Relaxed surfaces of Sc6WO12 (R-3)

Miller indices refer to the conventional cell with roughly a = 9.2 Å, c = 8.8 Å. A slab's termination, or an adsorbate's site, needn't be the most stable one. Unless it was free, the lattice is the bulk crystal's, which may come from another functional.

A (0001) slab with H2O added as an adsorbate (2 H, 37 O, 18 Sc and 3 W atoms), relaxed in r2SCAN with the first 35 atoms held:
60
Lattice="9.2415 0 0 4.6208 8.0034 0 0 0 22.8197" pbc="T T F"
O 1.637 0.309 6.306
O 8.155 1.263 6.306
O 4.07 6.431 6.306
O 10.344 3.846 6.692
O 7.401 5.125 6.692
O 9.98 7.035 6.692
W 0 0 7.103
Sc 8.393 3.374 7.098
Sc 11.364 5.582 7.098
Sc 7.967 7.051 7.098
Sc 6.03 0.836 7.547
Sc 2.33 2.363 7.547
Sc 5.503 4.804 7.547
O 3.874 1.003 7.717
O 6.436 2.854 7.717
O 3.552 4.147 7.717
O 9.79 1.533 8.346
O 5.675 6.762 8.346
O 12.26 7.712 8.346
O 8.501 3.917 9.11
O 10.84 5.404 9.11
O 8.383 6.686 9.11
O 5.763 1.091 9.605
O 2.684 2.467 9.605
O 5.415 4.445 9.605
Sc 3.791 0.729 9.912
Sc 6.715 2.919 9.912
Sc 3.357 4.356 9.912
W 9.242 5.336 10.16
Sc 10.071 1.939 10.408
Sc 5.885 6.315 10.408
Sc 11.768 7.752 10.408
O 1.936 0.2 10.715
O 8.1 1.577 10.715
O 3.826 6.226 10.715
O 10.125 3.986 11.202
O 7.652 5.252 11.205
O 9.967 6.765 11.195
O 4.058 1.118 12.008
O 6.229 2.955 11.98
O 3.612 3.936 12.028
O 9.999 1.659 12.607
O 5.695 6.486 12.581
O 12.016 7.829 12.575
Sc 2.256 0.265 12.77
Sc 7.835 1.831 12.776
Sc 3.702 5.964 12.806
W 4.629 2.667 13.237
Sc 10.528 3.629 13.216
Sc 7.132 5.058 13.217
Sc 10.028 7.339 13.196
O 8.518 3.621 13.625
O 11.006 5.566 13.627
O 8.112 6.815 13.642
O 5.696 1.361 14.014
O 3.002 2.43 14.064
O 5.327 4.133 14.126
O 4.035 6.245 15.07
H 4.565 5.426 15.16
H 12.382 6.006 15.35

A (0001) slab with NH3 added as an adsorbate (3 H, 1 N, 36 O, 18 Sc and 3 W atoms), relaxed in r2SCAN with the first 35 atoms held:
61
Lattice="9.2415 0 0 4.6208 8.0034 0 0 0 22.8197" pbc="T T F"
O 1.637 0.309 6.306
O 8.155 1.263 6.306
O 4.07 6.431 6.306
O 10.344 3.846 6.692
O 7.401 5.125 6.692
O 9.98 7.035 6.692
W 0 0 7.103
Sc 8.393 3.374 7.098
Sc 11.364 5.582 7.098
Sc 7.967 7.051 7.098
Sc 6.03 0.836 7.547
Sc 2.33 2.363 7.547
Sc 5.503 4.804 7.547
O 3.874 1.003 7.717
O 6.436 2.854 7.717
O 3.552 4.147 7.717
O 9.79 1.533 8.346
O 5.675 6.762 8.346
O 12.26 7.712 8.346
O 8.501 3.917 9.11
O 10.84 5.404 9.11
O 8.383 6.686 9.11
O 5.763 1.091 9.605
O 2.684 2.467 9.605
O 5.415 4.445 9.605
Sc 3.791 0.729 9.912
Sc 6.715 2.919 9.912
Sc 3.357 4.356 9.912
W 9.242 5.336 10.16
Sc 10.071 1.939 10.408
Sc 5.885 6.315 10.408
Sc 11.768 7.752 10.408
O 1.936 0.2 10.715
O 8.1 1.577 10.715
O 3.826 6.226 10.715
O 10.075 4.001 11.232
O 7.628 5.286 11.209
O 9.985 6.763 11.197
O 4.101 1.097 11.97
O 6.21 2.962 11.953
O 3.599 3.894 11.973
O 9.976 1.676 12.639
O 5.67 6.536 12.618
O 12.047 7.812 12.588
Sc 2.301 0.326 12.779
Sc 7.808 1.827 12.768
Sc 3.719 5.873 12.761
W 4.639 2.673 13.196
Sc 7.095 5.114 13.209
Sc 10.077 7.326 13.186
Sc 10.442 3.608 13.355
O 8.417 3.63 13.638
O 11.072 5.569 13.628
O 8.13 6.833 13.65
O 5.764 1.416 13.99
O 3.033 2.258 14.003
O 5.166 4.229 14.041
N 10.453 3.567 15.709
H 10.571 4.539 15.969
H 2.002 3.042 16.064
H 9.6 3.228 16.135

A (0001) slab (36 O, 18 Sc and 3 W atoms), relaxed in HSE06+D4 with the first 35 atoms held:
57
Lattice="9.2415 0 0 4.6208 8.0034 0 0 0 22.8197" pbc="T T F"
O 1.637 0.309 6.306
O 8.155 1.263 6.306
O 4.07 6.431 6.306
O 10.344 3.846 6.692
O 7.401 5.125 6.692
O 9.98 7.035 6.692
W 0 0 7.103
Sc 8.393 3.374 7.098
Sc 11.364 5.582 7.098
Sc 7.967 7.051 7.098
Sc 6.03 0.836 7.547
Sc 2.33 2.363 7.547
Sc 5.503 4.804 7.547
O 3.874 1.003 7.717
O 6.436 2.854 7.717
O 3.552 4.147 7.717
O 9.79 1.533 8.346
O 5.675 6.762 8.346
O 12.26 7.712 8.346
O 8.501 3.917 9.11
O 10.84 5.404 9.11
O 8.383 6.686 9.11
O 5.763 1.091 9.605
O 2.684 2.467 9.605
O 5.415 4.445 9.605
Sc 3.791 0.729 9.912
Sc 6.715 2.919 9.912
Sc 3.357 4.356 9.912
W 9.242 5.336 10.16
Sc 10.071 1.939 10.408
Sc 5.885 6.315 10.408
Sc 11.768 7.752 10.408
O 1.936 0.2 10.715
O 8.1 1.577 10.715
O 3.826 6.226 10.715
O 10.093 3.987 11.195
O 7.648 5.272 11.195
O 9.983 6.747 11.195
O 4.063 1.14 11.952
O 6.223 2.948 11.952
O 3.577 3.915 11.952
O 9.994 1.671 12.585
O 5.691 6.516 12.585
O 12.039 7.82 12.585
Sc 2.291 0.302 12.746
Sc 7.834 1.833 12.746
Sc 3.737 5.868 12.746
W 4.621 2.668 13.185
Sc 10.511 3.625 13.194
Sc 7.126 5.092 13.194
Sc 10.088 7.29 13.194
O 8.501 3.635 13.59
O 11.085 5.544 13.59
O 8.139 6.827 13.59
O 5.687 1.4 13.978
O 2.99 2.378 13.978
O 5.186 4.225 13.978

A (0001) slab with H2O added as an adsorbate (2 H, 37 O, 18 Sc and 3 W atoms), relaxed in HSE06+D4 with the first 35 atoms held:
60
Lattice="9.2415 0 0 4.6208 8.0034 0 0 0 22.8197" pbc="T T F"
O 1.637 0.309 6.306
O 8.155 1.263 6.306
O 4.07 6.431 6.306
O 10.344 3.846 6.692
O 7.401 5.125 6.692
O 9.98 7.035 6.692
W 0 0 7.103
Sc 8.393 3.374 7.098
Sc 11.364 5.582 7.098
Sc 7.967 7.051 7.098
Sc 6.03 0.836 7.547
Sc 2.33 2.363 7.547
Sc 5.503 4.804 7.547
O 3.874 1.003 7.717
O 6.436 2.854 7.717
O 3.552 4.147 7.717
O 9.79 1.533 8.346
O 5.675 6.762 8.346
O 12.26 7.712 8.346
O 8.501 3.917 9.11
O 10.84 5.404 9.11
O 8.383 6.686 9.11
O 5.763 1.091 9.605
O 2.684 2.467 9.605
O 5.415 4.445 9.605
Sc 3.791 0.729 9.912
Sc 6.715 2.919 9.912
Sc 3.357 4.356 9.912
W 9.242 5.336 10.16
Sc 10.071 1.939 10.408
Sc 5.885 6.315 10.408
Sc 11.768 7.752 10.408
O 1.936 0.2 10.715
O 8.1 1.577 10.715
O 3.826 6.226 10.715
O 10.117 3.987 11.187
O 7.657 5.258 11.191
O 9.97 6.757 11.18
O 4.051 1.122 11.985
O 6.227 2.947 11.957
O 3.624 3.939 12.004
O 10.005 1.663 12.589
O 5.698 6.479 12.561
O 12.01 7.831 12.556
Sc 2.258 0.262 12.743
Sc 7.836 1.831 12.749
Sc 3.7 5.966 12.777
W 4.631 2.667 13.205
Sc 10.523 3.634 13.186
Sc 7.136 5.058 13.188
Sc 10.027 7.333 13.168
O 8.517 3.621 13.583
O 11.008 5.564 13.587
O 8.113 6.815 13.6
O 5.679 1.356 13.977
O 3.013 2.451 14.029
O 5.34 4.116 14.093
O 4.036 6.208 15.036
H 4.563 5.387 15.114
H 12.384 5.97 15.311

A (0001) slab with NH3 added as an adsorbate (3 H, 1 N, 36 O, 18 Sc and 3 W atoms), relaxed in HSE06+D4 with the first 35 atoms held:
61
Lattice="9.2415 0 0 4.6208 8.0034 0 0 0 22.8197" pbc="T T F"
O 1.637 0.309 6.306
O 8.155 1.263 6.306
O 4.07 6.431 6.306
O 10.344 3.846 6.692
O 7.401 5.125 6.692
O 9.98 7.035 6.692
W 0 0 7.103
Sc 8.393 3.374 7.098
Sc 11.364 5.582 7.098
Sc 7.967 7.051 7.098
Sc 6.03 0.836 7.547
Sc 2.33 2.363 7.547
Sc 5.503 4.804 7.547
O 3.874 1.003 7.717
O 6.436 2.854 7.717
O 3.552 4.147 7.717
O 9.79 1.533 8.346
O 5.675 6.762 8.346
O 12.26 7.712 8.346
O 8.501 3.917 9.11
O 10.84 5.404 9.11
O 8.383 6.686 9.11
O 5.763 1.091 9.605
O 2.684 2.467 9.605
O 5.415 4.445 9.605
Sc 3.791 0.729 9.912
Sc 6.715 2.919 9.912
Sc 3.357 4.356 9.912
W 9.242 5.336 10.16
Sc 10.071 1.939 10.408
Sc 5.885 6.315 10.408
Sc 11.768 7.752 10.408
O 1.936 0.2 10.715
O 8.1 1.577 10.715
O 3.826 6.226 10.715
O 10.069 4.004 11.218
O 7.634 5.291 11.193
O 9.986 6.756 11.181
O 4.096 1.099 11.948
O 6.208 2.952 11.93
O 3.609 3.898 11.951
O 9.981 1.681 12.618
O 5.671 6.525 12.6
O 12.039 7.814 12.569
Sc 7.806 1.828 12.742
Sc 3.716 5.874 12.734
Sc 2.304 0.326 12.753
W 4.641 2.671 13.165
Sc 7.101 5.117 13.18
Sc 10.076 7.321 13.156
Sc 10.433 3.614 13.314
O 8.414 3.63 13.593
O 11.073 5.568 13.584
O 8.132 6.835 13.611
O 5.751 1.412 13.953
O 3.041 2.268 13.963
O 5.175 4.21 14.009
N 10.463 3.567 15.66
H 10.649 4.529 15.914
H 1.982 2.992 15.999
H 9.595 3.284 16.092
